Relaxed structures from a DFT study of these cases:
- an O vacancy with added F near the interface of amorphous HfO2 on amorphous In3GaZn2O8
- an O vacancy near the interface of amorphous HfO2 on amorphous In3GaZn2O8

They can include metastable forms and reference structures, such as a clean host or a free molecule. Learned potentials proposed many of the starting structures, and made any amorphous part.

A periodic cell (FGa10Hf40In30O159Zn20, net moment 1 μB), relaxed in r2SCAN:
260
Lattice="11 0 0 0 11 0 0 0 26.6804" pbc="T T T"
O 4.347 5.713 0.33
In 1.732 9.246 0.289
O 5.079 10.972 0.504
Ga 0.837 4.07 0.743
O 3.483 8.239 0.725
O 10.502 5.372 0.895
In 9.622 1.819 0.953
Zn 5.069 1.846 1.072
O 0.419 7.755 1.121
O 6.989 5.277 1.432
Zn 6.91 7.377 1.432
O 7.428 9.636 1.48
O 8.86 7.323 1.576
In 9.633 9.367 1.808
O 0.564 2.601 1.896
O 0.717 10.179 1.926
O 1.937 5.02 2.004
In 4.856 9.487 1.974
In 1.85 0.941 2.067
In 3.666 6.472 2.115
Zn 7.239 0.377 2.323
In 8.878 5.248 2.326
O 3.561 2.149 2.395
Ga 0.743 6.442 2.414
O 9.25 0.384 2.477
O 6.398 2.229 2.522
Zn 5.93 4.088 2.483
O 9.123 3.181 2.743
O 5.391 7.585 2.76
O 3.14 10.393 2.965
Zn 3.021 3.766 3.325
O 2.134 7.309 3.308
O 4.589 4.993 3.484
O 5.8 10.666 3.554
O 10.522 5.867 3.664
Zn 4.3 0.875 3.789
In 1.576 9.216 3.775
O 10.293 9.055 3.901
Zn 7.758 2.403 3.954
In 10.971 3.412 3.961
O 0.711 1.284 4.218
O 7.891 5.605 4.221
In 9.984 0.105 4.521
In 5.775 6.558 4.663
In 9.255 7.351 4.684
O 8.032 0.659 4.931
O 1.854 3.836 4.856
O 7.289 8.058 4.908
In 6.656 9.913 5.34
O 3.541 1.383 5.434
O 9.788 3.665 5.645
O 7.051 3.068 5.653
Ga 8.077 4.634 5.836
O 3.88 6.877 5.754
O 1.893 9.154 5.841
In 1.568 1.386 6.182
In 2.616 5.24 6.216
O 6.306 5.454 6.346
O 4.76 9.703 6.381
O 10.75 0.095 6.517
O 9.894 7.983 6.557
Ga 3.418 8.421 6.622
Ga 4.258 0.432 6.842
Zn 5.482 3.56 6.829
In 7.641 1.416 6.93
Zn 0.325 9.208 6.971
O 7.498 10.347 7.21
O 5.578 1.555 7.412
O 8.791 5.354 7.432
O 1.001 5.58 7.436
O 3.796 4.157 7.494
In 10.555 4.028 7.658
O 2.725 0.414 7.837
O 0.855 2.346 7.934
Ga 9.114 7.106 7.926
O 9.082 2.317 8.071
Zn 6.452 6.028 8.139
O 2.987 8.099 8.448
In 10.355 0.594 8.553
O 6.352 4.039 8.771
O 7.518 7.592 8.751
O 0.546 9.751 8.883
Zn 1.378 6.691 8.975
In 7.034 9.72 9.104
O 10.37 7.031 9.278
Zn 5.409 1.319 9.407
Zn 2.121 2.073 9.375
In 2.655 9.992 9.432
In 4.351 4.449 9.52
O 4.908 10.396 9.619
O 7.277 1.127 9.707
In 8.034 3.313 9.701
O 5.325 6.395 9.745
O 9.09 10.018 9.732
O 10.032 4.257 9.799
O 4.004 2.458 9.924
O 2.676 5.631 10.169
Ga 10.526 8.785 10.268
O 10.434 1.226 10.512
In 3.719 7.398 10.579
O 2.298 0.537 10.746
O 1.279 7.86 10.75
Ga 9.773 5.922 10.782
In 6.966 7.096 11.018
O 7.96 5.279 11.11
In 8.553 0.531 11.248
O 1.643 3.023 11.18
O 6.601 9.127 11.159
O 9.135 7.665 11.344
In 10.603 3.057 11.605
O 3.465 9.155 11.604
Ga 5.091 10.143 11.587
O 8.483 2.673 11.737
Zn 0.752 0.392 11.846
In 3.55 1.962 11.962
O 4.028 4.091 12.145
In 2.035 4.867 12.05
O 10.832 9.685 12.063
O 10.836 5.248 12.189
O 5.419 0.911 12.255
O 5.232 6.835 12.465
Zn 7.861 4.172 12.716
In 1.391 8.357 12.779
In 9.132 8.791 13.111
O 8.083 10.699 13.063
O 10.798 1.514 13.154
Ga 4.933 5.198 13.252
O 2.188 6.462 13.483
O 2.593 1.002 13.581
O 5.178 9.867 13.666
O 6.402 4.257 13.821
O 1.219 3.908 13.939
O 10.692 7.569 13.921
Zn 5.801 8.04 13.939
O 7.665 7.665 14.005
Hf 6.347 0.43 14.211
F 9.258 4.444 14.228
Hf 0.143 5.671 14.364
Zn 3.369 10.384 14.353
Zn 9.754 0.735 14.669
Hf 1.168 2.051 14.688
O 2.247 8.787 14.705
O 4.302 5.34 15.015
O 5.219 1.977 15.083
O 8.057 0.473 15.41
Hf 3.103 6.997 15.411
O 0.445 10.957 15.395
Zn 8.256 6.784 15.555
O 10.411 2.468 15.658
O 4.881 7.993 15.67
Hf 5.803 3.94 15.776
O 1.487 5.877 15.97
O 9.933 5.864 16.072
O 2.451 2.409 16.226
O 5.816 10.779 16.159
O 3.089 10.758 16.303
O 7.48 2.848 16.375
O 6.971 5.469 16.389
Hf 9.261 3.875 16.502
Hf 1.346 9.764 16.661
Hf 4.329 1.245 16.834
O 7.639 7.976 17.035
Hf 5.795 8.96 17.191
Hf 7.783 0.956 17.327
O 4.637 3.448 17.344
O 2.5 7.842 17.325
O 10.773 8.271 17.373
O 0.134 4.153 17.629
O 9.472 10.717 17.673
Hf 0.691 6.463 17.767
Hf 2.024 3.345 17.916
O 9.248 2.135 18.225
O 8.646 4.697 18.24
O 5.932 1.302 18.296
Hf 9.029 8.835 18.345
Hf 7.07 6.053 18.357
O 5.311 7.402 18.427
O 4.487 9.91 18.526
O 7.214 10.054 18.511
O 1.279 10.682 18.47
O 3.359 1.898 18.671
O 2.204 5.195 18.766
O 0.896 2.152 19.117
Hf 10.491 0.583 19.232
O 5.986 4.829 19.341
Hf 5.234 3.015 19.447
Hf 3.606 8.156 19.381
Hf 10.066 3.697 19.469
O 10.679 5.876 19.544
O 8.347 7.212 19.494
O 1.471 7.702 19.721
O 10.016 9.497 19.995
Hf 5.9 10.71 20.04
Hf 2.504 0.677 20.086
O 6.829 2.443 20.491
O 4.516 1.046 20.72
O 9.829 1.947 20.705
O 8.715 4.509 20.748
Hf 1.532 5.775 20.693
O 3.621 6.605 20.689
O 2.712 9.702 20.72
O 5.088 9.049 20.91
O 0.639 0.185 21.004
O 4.282 3.699 21.137
O 0.498 3.989 21.058
Hf 9.29 6.357 21.169
Hf 0.699 9.078 21.2
O 7.338 10.664 21.381
O 2.297 1.922 21.713
O 0.107 6.983 21.897
Hf 7.488 3.474 21.998
Hf 0.316 2.128 22.105
O 8.021 7.622 22.096
Hf 4.408 5.496 22.236
O 6.419 5.197 22.386
O 2.267 5.636 22.568
Hf 3.913 9.123 22.599
Hf 4.149 2.145 22.655
Hf 8.209 9.536 22.672
O 1.968 8.562 22.817
O 10.227 9.399 22.792
O 4.188 0.025 23.107
O 8.866 5.38 23.091
O 6.19 2.347 23.24
O 8.908 2.608 23.267
O 4.823 7.361 23.277
O 4.042 4.045 23.624
O 0.607 0.665 23.731
O 0.45 3.241 23.817
Hf 7.26 6.59 23.819
Hf 1.356 6.876 23.858
O 8.627 10.924 24.247
O 7.279 8.653 24.268
Hf 9.738 4.192 24.543
O 3.22 1.831 24.556
Hf 7.525 1.695 24.682
Hf 10.51 10.236 24.706
O 3.761 9.182 24.85
O 6.135 0.18 24.913
O 10.932 5.901 24.905
O 5.757 5.774 24.999
O 2.809 6.298 25.063
O 0.595 8.496 25.245
Hf 4.127 0.106 25.263
Hf 1.184 1.872 25.289
O 8.046 3.507 25.476
O 8.399 6.266 25.5
Hf 3.873 4.289 25.6
Hf 4.494 7.367 25.608
Hf 7.279 9.888 26.092
O 10.848 0.544 26.21
O 10.6 3.101 26.185
O 9.29 9.139 26.214
O 5.306 3.108 26.328
O 2.17 3.505 26.277
Zn 6.762 4.669 26.311
Hf 10.03 7.102 26.36
O 2.39 0.297 26.5
O 7.932 0.954 26.63
O 6.058 8.265 26.554

A periodic cell (FGa10Hf40In30O159Zn20, charge +1), relaxed in r2SCAN:
260
Lattice="11 0 0 0 11 0 0 0 26.6804" pbc="T T T"
O 4.347 5.743 0.327
In 1.721 9.256 0.264
O 5.083 -0.001 0.496
Ga 0.838 4.09 0.731
O 3.471 8.262 0.718
In 9.628 1.838 0.944
O 10.505 5.396 0.9
Zn 5.084 1.868 1.066
O 0.396 7.793 1.125
O 7.003 5.295 1.42
Zn 6.904 7.383 1.415
O 7.414 9.664 1.48
O 8.85 7.343 1.586
In 9.615 9.387 1.789
O 0.586 2.616 1.898
In 4.867 9.503 1.949
O 0.701 10.218 1.898
In 1.881 0.957 1.981
O 1.941 5.054 1.97
In 3.657 6.505 2.11
Zn 7.228 0.412 2.304
In 8.883 5.26 2.329
O 3.577 2.159 2.395
Zn 5.925 4.111 2.447
Ga 0.731 6.456 2.398
O 9.241 0.404 2.463
O 6.426 2.266 2.501
O 9.146 3.194 2.742
O 5.386 7.606 2.752
O 3.132 10.41 2.916
Zn 3.027 3.795 3.273
O 2.113 7.336 3.291
O 4.6 5.014 3.458
O 5.779 10.701 3.536
O 10.511 5.905 3.657
In 1.543 9.249 3.694
Zn 4.248 0.864 3.808
Zn 7.76 2.441 3.949
O 10.269 9.078 3.882
In 10.998 3.385 3.963
O 0.695 1.27 4.24
O 7.89 5.607 4.226
In 9.953 0.117 4.496
In 5.774 6.567 4.647
In 9.246 7.363 4.66
O 1.861 3.926 4.775
O 8.009 0.678 4.904
O 7.29 8.078 4.863
In 6.639 9.924 5.3
O 3.5 1.335 5.467
O 9.786 3.637 5.619
O 7.049 3.083 5.658
O 3.845 6.9 5.664
O 1.864 9.299 5.75
Ga 8.082 4.64 5.842
In 1.543 1.152 6.202
In 2.618 5.252 6.192
O 6.312 5.494 6.347
O 4.756 9.693 6.332
O 10.672 0.015 6.498
O 9.911 7.905 6.549
Ga 3.363 8.455 6.513
Zn 5.488 3.57 6.84
Ga 4.26 0.4 6.873
In 7.638 1.408 6.91
Zn 0.329 9.145 6.956
O 7.495 10.334 7.168
O 5.579 1.551 7.382
O 8.813 5.283 7.446
O 1.011 5.525 7.433
O 3.816 4.21 7.484
In 10.592 3.961 7.623
O 2.741 0.306 7.886
O 0.851 2.236 7.899
Ga 9.148 7.023 7.931
O 9.092 2.282 8.05
Zn 6.363 6.046 8.15
O 2.848 8.084 8.254
In 10.332 0.538 8.537
O 7.535 7.547 8.727
O 6.329 4.047 8.764
O 0.519 9.725 8.848
Zn 1.468 6.718 8.926
In 7.031 9.675 9.052
Zn 2.16 1.921 9.312
O 10.408 6.973 9.286
Zn 5.429 1.305 9.382
In 4.323 4.45 9.533
In 2.663 9.798 9.495
O 4.987 10.371 9.565
O 7.298 1.123 9.663
In 8.026 3.306 9.663
O 9.074 9.956 9.713
O 10.053 4.198 9.759
O 5.279 6.425 9.799
O 4.009 2.427 9.872
O 2.662 5.665 10.176
Ga 10.528 8.748 10.235
O 10.432 1.111 10.512
O 2.326 0.441 10.734
O 1.307 7.974 10.72
Ga 9.793 5.836 10.777
In 7.013 7.077 10.943
O 7.964 5.224 11.048
O 1.665 2.955 11.102
In 3.777 7.199 11.086
In 8.515 0.469 11.218
O 6.693 9.132 11.171
O 9.161 7.582 11.337
In 10.613 2.969 11.494
O 3.572 9.159 11.547
Ga 5.164 10.143 11.531
O 8.487 2.63 11.704
Zn 0.783 0.321 11.836
In 3.554 1.941 11.91
O 4.081 4.106 12.031
In 2.031 4.802 12.004
O 10.802 9.642 12.141
O 5.459 0.911 12.228
O 10.842 5.097 12.191
O 5.448 6.771 12.525
Zn 7.765 4.107 12.658
In 1.278 8.209 12.8
O 10.823 1.512 13.128
O 2.69 6.601 13.138
In 9.166 8.655 13.117
O 8.19 10.686 13.095
Ga 4.91 5.149 13.27
O 2.587 1.046 13.559
O 5.182 9.895 13.67
O 6.318 4.092 13.811
O 1.491 3.928 13.856
O 10.705 7.28 13.883
Zn 5.817 8.076 13.962
F 8.89 4.964 14.095
Hf 6.336 0.467 14.21
O 7.676 7.853 14.193
Zn 3.331 10.376 14.281
Zn 9.698 0.499 14.371
Hf 10.984 5.286 14.424
Hf 1.145 2.086 14.652
O 2.144 8.802 14.655
O 4.312 5.352 15.031
O 5.158 1.942 15.11
O 10.48 3.272 15.255
Hf 3.075 7.024 15.345
O 0.358 0.124 15.443
O 8.087 0.644 15.353
Zn 8.294 6.777 15.582
O 4.832 8.014 15.657
Hf 5.749 3.92 15.787
O 1.456 5.858 15.821
O 9.91 5.858 16.206
O 3.072 10.716 16.246
O 5.89 10.789 16.17
O 2.355 2.346 16.253
O 7.05 5.382 16.402
O 7.38 2.831 16.452
Hf 9.105 3.915 16.632
Hf 1.299 9.779 16.641
Hf 4.291 1.195 16.858
O 7.592 7.936 17.083
O 2.408 7.851 17.232
Hf 5.772 8.957 17.185
Hf 7.752 0.929 17.292
O 4.539 3.44 17.332
O 10.728 8.287 17.34
Hf 0.622 6.42 17.644
O 0.134 4.153 17.665
O 9.431 10.719 17.677
Hf 2.043 3.358 17.92
O 9.314 2.179 18.066
O 5.912 1.295 18.304
O 8.617 4.736 18.367
Hf 7.032 6.089 18.363
O 5.264 7.413 18.414
Hf 9.006 8.83 18.361
O 1.271 10.681 18.444
O 4.456 9.941 18.489
O 7.189 10.04 18.513
O 3.354 1.883 18.675
O 2.182 5.252 18.706
O 0.917 2.153 19.125
Hf 10.496 0.593 19.199
O 5.93 4.841 19.298
Hf 5.218 3.017 19.44
Hf 3.584 8.192 19.396
Hf 10.101 3.72 19.488
O 10.681 5.923 19.528
O 8.307 7.225 19.522
O 1.488 7.766 19.747
O 10.011 9.511 19.985
Hf 5.885 10.722 20.03
Hf 2.492 0.705 20.105
O 6.836 2.483 20.467
O 9.815 1.957 20.646
Hf 1.531 5.824 20.645
O 4.513 1.07 20.727
O 3.62 6.613 20.664
O 2.704 9.746 20.742
O 8.775 4.509 20.816
O 5.056 9.056 20.881
O 0.615 0.208 20.989
O 0.521 4.003 21.038
O 4.277 3.71 21.132
Hf 9.286 6.383 21.171
Hf 0.691 9.102 21.206
O 7.31 10.682 21.378
O 2.282 1.935 21.731
O 0.098 7.009 21.893
Hf 7.471 3.5 21.991
Hf 0.292 2.142 22.089
O 8.013 7.649 22.102
Hf 4.394 5.515 22.225
O 6.412 5.228 22.367
O 2.257 5.664 22.538
Hf 3.9 9.146 22.601
Hf 4.144 2.166 22.654
Hf 8.192 9.561 22.672
O 1.96 8.584 22.825
O 10.21 9.422 22.791
O 4.194 0.044 23.107
O 8.856 5.426 23.119
O 6.187 2.369 23.238
O 8.913 2.627 23.244
O 4.812 7.386 23.267
O 4.033 4.067 23.619
O 0.593 0.685 23.715
O 0.448 3.261 23.801
Hf 7.248 6.62 23.815
Hf 1.346 6.885 23.84
O 8.62 10.949 24.244
O 7.261 8.683 24.27
Hf 9.738 4.21 24.525
O 3.215 1.846 24.552
Hf 7.526 1.718 24.673
Hf 10.501 10.258 24.697
O 3.748 9.207 24.85
O 6.134 0.21 24.91
O 10.923 5.919 24.907
O 5.744 5.794 24.989
O 2.802 6.316 25.052
O 0.581 8.514 25.237
Hf 4.128 0.128 25.256
Hf 1.181 1.9 25.265
O 8.05 3.53 25.46
O 8.372 6.313 25.519
Hf 3.873 4.317 25.596
Hf 4.483 7.389 25.599
Hf 7.269 9.914 26.089
O 10.852 0.574 26.198
O 10.602 3.129 26.183
O 9.281 9.168 26.216
O 5.307 3.142 26.335
O 2.174 3.517 26.272
Zn 6.772 4.701 26.293
Hf 10.018 7.121 26.356
O 2.39 0.317 26.5
O 7.931 0.981 26.627
O 6.04 8.295 26.561

A periodic cell (FGa10Hf40In30O159Zn20, charge +1), relaxed in r2SCAN:
260
Lattice="11 0 0 0 11 0 0 0 26.6804" pbc="T T T"
O 4.352 5.722 0.337
In 1.726 9.246 0.28
O 5.074 10.985 0.517
Ga 0.842 4.072 0.743
O 3.474 8.246 0.735
O 10.513 5.383 0.913
In 9.628 1.822 0.951
Zn 5.067 1.858 1.069
O 0.405 7.775 1.133
O 6.994 5.285 1.435
Zn 6.909 7.383 1.435
O 7.43 9.636 1.486
O 8.858 7.328 1.601
In 9.631 9.376 1.804
O 0.576 2.605 1.911
O 0.716 10.191 1.932
In 1.869 0.941 2.022
O 1.94 5.027 2.002
In 4.857 9.489 1.968
In 3.66 6.484 2.114
Zn 7.228 0.397 2.277
In 8.879 5.249 2.33
O 3.565 2.152 2.401
Ga 0.735 6.442 2.408
O 9.245 0.392 2.48
O 6.402 2.247 2.519
Zn 5.92 4.098 2.465
O 9.131 3.184 2.754
O 5.384 7.591 2.77
O 3.136 10.397 2.964
Zn 3.019 3.775 3.309
O 2.123 7.31 3.31
O 4.59 4.999 3.482
O 5.798 10.684 3.544
O 10.518 5.881 3.669
Zn 4.285 0.871 3.796
In 1.57 9.22 3.754
O 10.289 9.07 3.905
Zn 7.752 2.402 3.952
In 10.979 3.406 3.962
O 0.697 1.287 4.239
O 7.894 5.612 4.226
In 9.971 0.115 4.515
In 5.772 6.56 4.66
In 9.248 7.356 4.667
O 1.855 3.864 4.834
O 8.026 0.663 4.935
O 7.286 8.067 4.897
In 6.646 9.92 5.322
O 3.523 1.372 5.441
O 9.793 3.661 5.639
O 7.055 3.068 5.656
O 3.867 6.881 5.744
Ga 8.08 4.632 5.834
O 1.878 9.171 5.821
In 1.556 1.331 6.192
In 2.615 5.241 6.213
O 6.304 5.458 6.339
O 4.75 9.701 6.358
O 10.724 0.075 6.514
O 9.891 7.963 6.544
Ga 3.401 8.428 6.607
Ga 4.251 0.423 6.849
Zn 5.483 3.56 6.83
In 7.631 1.411 6.936
Zn 0.314 9.193 6.964
O 7.479 10.341 7.196
O 5.569 1.554 7.402
O 8.791 5.341 7.429
O 1.002 5.57 7.434
O 3.8 4.168 7.489
In 10.557 4.018 7.654
O 2.715 0.38 7.835
O 0.852 2.328 7.921
Ga 9.112 7.093 7.919
O 9.083 2.31 8.059
Zn 6.442 6.024 8.134
O 2.971 8.094 8.424
In 10.344 0.582 8.553
O 7.516 7.584 8.736
O 6.347 4.031 8.764
O 0.533 9.743 8.868
Zn 1.383 6.694 8.97
In 7.025 9.709 9.091
O 10.371 7.026 9.268
Zn 5.408 1.318 9.407
Zn 2.105 2.057 9.374
In 2.644 9.964 9.444
In 4.345 4.442 9.525
O 4.914 10.395 9.594
O 7.278 1.129 9.686
In 8.034 3.313 9.691
O 5.32 6.388 9.738
O 9.079 10.016 9.715
O 10.03 4.248 9.787
O 3.991 2.45 9.906
O 2.67 5.631 10.166
Ga 10.515 8.781 10.259
O 10.427 1.222 10.506
In 3.725 7.376 10.61
O 2.284 0.528 10.735
O 1.281 7.875 10.736
Ga 9.77 5.916 10.77
In 6.965 7.088 11.017
O 7.956 5.272 11.095
O 6.593 9.115 11.139
In 8.545 0.53 11.24
O 1.636 3.017 11.168
O 9.13 7.66 11.328
In 10.597 3.052 11.608
O 3.468 9.16 11.567
Ga 5.094 10.143 11.572
O 8.475 2.67 11.722
Zn 0.746 0.389 11.849
In 3.543 1.956 11.951
In 2.028 4.856 12.049
O 10.815 9.682 12.05
O 4.029 4.09 12.118
O 5.415 0.91 12.232
O 10.831 5.243 12.173
O 5.21 6.834 12.448
Zn 7.853 4.166 12.708
In 1.365 8.348 12.775
O 8.063 10.687 13.043
O 10.787 1.51 13.15
In 9.115 8.786 13.102
Ga 4.921 5.193 13.243
O 2.183 6.461 13.463
O 2.583 0.999 13.566
O 5.167 9.867 13.647
O 6.395 4.262 13.81
O 1.211 3.904 13.926
O 10.673 7.561 13.907
Zn 5.786 8.041 13.931
O 7.646 7.644 13.975
Hf 6.338 0.428 14.206
F 9.256 4.427 14.204
Zn 3.361 10.383 14.348
Hf 0.126 5.664 14.358
Zn 9.752 0.738 14.679
Hf 1.165 2.046 14.687
O 2.238 8.784 14.686
O 4.287 5.336 15
O 5.209 1.973 15.07
O 8.05 0.466 15.398
Hf 3.092 6.997 15.401
O 0.445 10.958 15.388
Zn 8.229 6.777 15.541
O 10.411 2.469 15.656
O 4.87 7.992 15.661
Hf 5.794 3.937 15.768
O 1.468 5.885 15.958
O 9.907 5.854 16.051
O 5.808 10.777 16.149
O 2.446 2.41 16.221
O 3.081 10.755 16.296
O 7.472 2.842 16.362
O 6.954 5.467 16.388
Hf 9.252 3.872 16.501
Hf 1.339 9.763 16.663
Hf 4.321 1.244 16.829
O 7.631 7.976 17.024
Hf 5.786 8.958 17.186
Hf 7.776 0.953 17.32
O 4.638 3.444 17.338
O 2.49 7.843 17.314
O 10.765 8.267 17.368
O 0.125 4.157 17.627
O 9.465 10.715 17.667
Hf 0.691 6.467 17.769
Hf 2.011 3.344 17.914
O 9.238 2.134 18.221
O 8.635 4.695 18.24
O 5.926 1.3 18.291
Hf 9.02 8.832 18.338
Hf 7.059 6.05 18.356
O 5.302 7.4 18.421
O 4.479 9.909 18.522
O 7.206 10.051 18.504
O 1.271 10.683 18.467
O 3.351 1.899 18.667
O 2.198 5.193 18.765
O 0.886 2.153 19.116
Hf 10.48 0.583 19.23
O 5.979 4.826 19.347
Hf 5.226 3.013 19.443
Hf 3.603 8.155 19.383
Hf 10.056 3.698 19.468
O 10.673 5.877 19.544
O 8.336 7.212 19.491
O 1.468 7.7 19.716
O 10.012 9.494 19.99
Hf 5.894 10.709 20.036
Hf 2.496 0.677 20.083
O 6.82 2.434 20.491
O 4.508 1.043 20.718
O 9.819 1.949 20.705
Hf 1.526 5.774 20.693
O 3.615 6.603 20.692
O 2.702 9.702 20.722
O 8.711 4.512 20.755
O 5.077 9.047 20.906
O 0.63 0.187 21.002
O 4.28 3.696 21.142
O 0.492 3.989 21.058
Hf 9.283 6.363 21.164
Hf 0.692 9.078 21.197
O 7.328 10.66 21.382
O 2.292 1.92 21.714
O 0.102 6.985 21.897
Hf 7.478 3.469 21.993
Hf 0.31 2.13 22.098
O 8.013 7.625 22.099
Hf 4.404 5.492 22.235
O 6.416 5.197 22.391
O 2.262 5.634 22.572
Hf 3.904 9.124 22.596
Hf 4.143 2.143 22.654
Hf 8.198 9.538 22.677
O 1.96 8.563 22.821
O 10.216 9.405 22.794
O 4.192 0.023 23.112
O 8.867 5.39 23.101
O 6.185 2.347 23.249
O 8.896 2.612 23.273
O 4.812 7.365 23.284
O 4.037 4.044 23.629
O 0.603 0.665 23.732
O 0.442 3.24 23.819
Hf 7.258 6.59 23.817
Hf 1.353 6.875 23.856
O 7.273 8.652 24.279
O 8.617 10.925 24.262
Hf 9.733 4.195 24.541
O 3.212 1.825 24.558
Hf 7.518 1.703 24.689
Hf 10.506 10.241 24.702
O 6.132 0.184 24.927
O 10.929 5.903 24.915
O 3.745 9.187 24.861
O 5.754 5.78 25.002
O 2.804 6.301 25.073
O 0.588 8.499 25.249
Hf 4.125 0.108 25.264
Hf 1.181 1.881 25.281
O 8.053 3.506 25.494
O 8.392 6.271 25.516
Hf 3.873 4.3 25.602
Hf 4.49 7.373 25.604
Hf 7.279 9.886 26.092
O 10.849 0.552 26.213
O 10.605 3.113 26.198
O 9.29 9.142 26.226
O 5.309 3.122 26.336
O 2.177 3.501 26.285
Zn 6.769 4.684 26.308
Hf 10.027 7.105 26.363
O 2.39 0.302 26.518
O 6.043 8.279 26.573
O 7.925 0.957 26.652
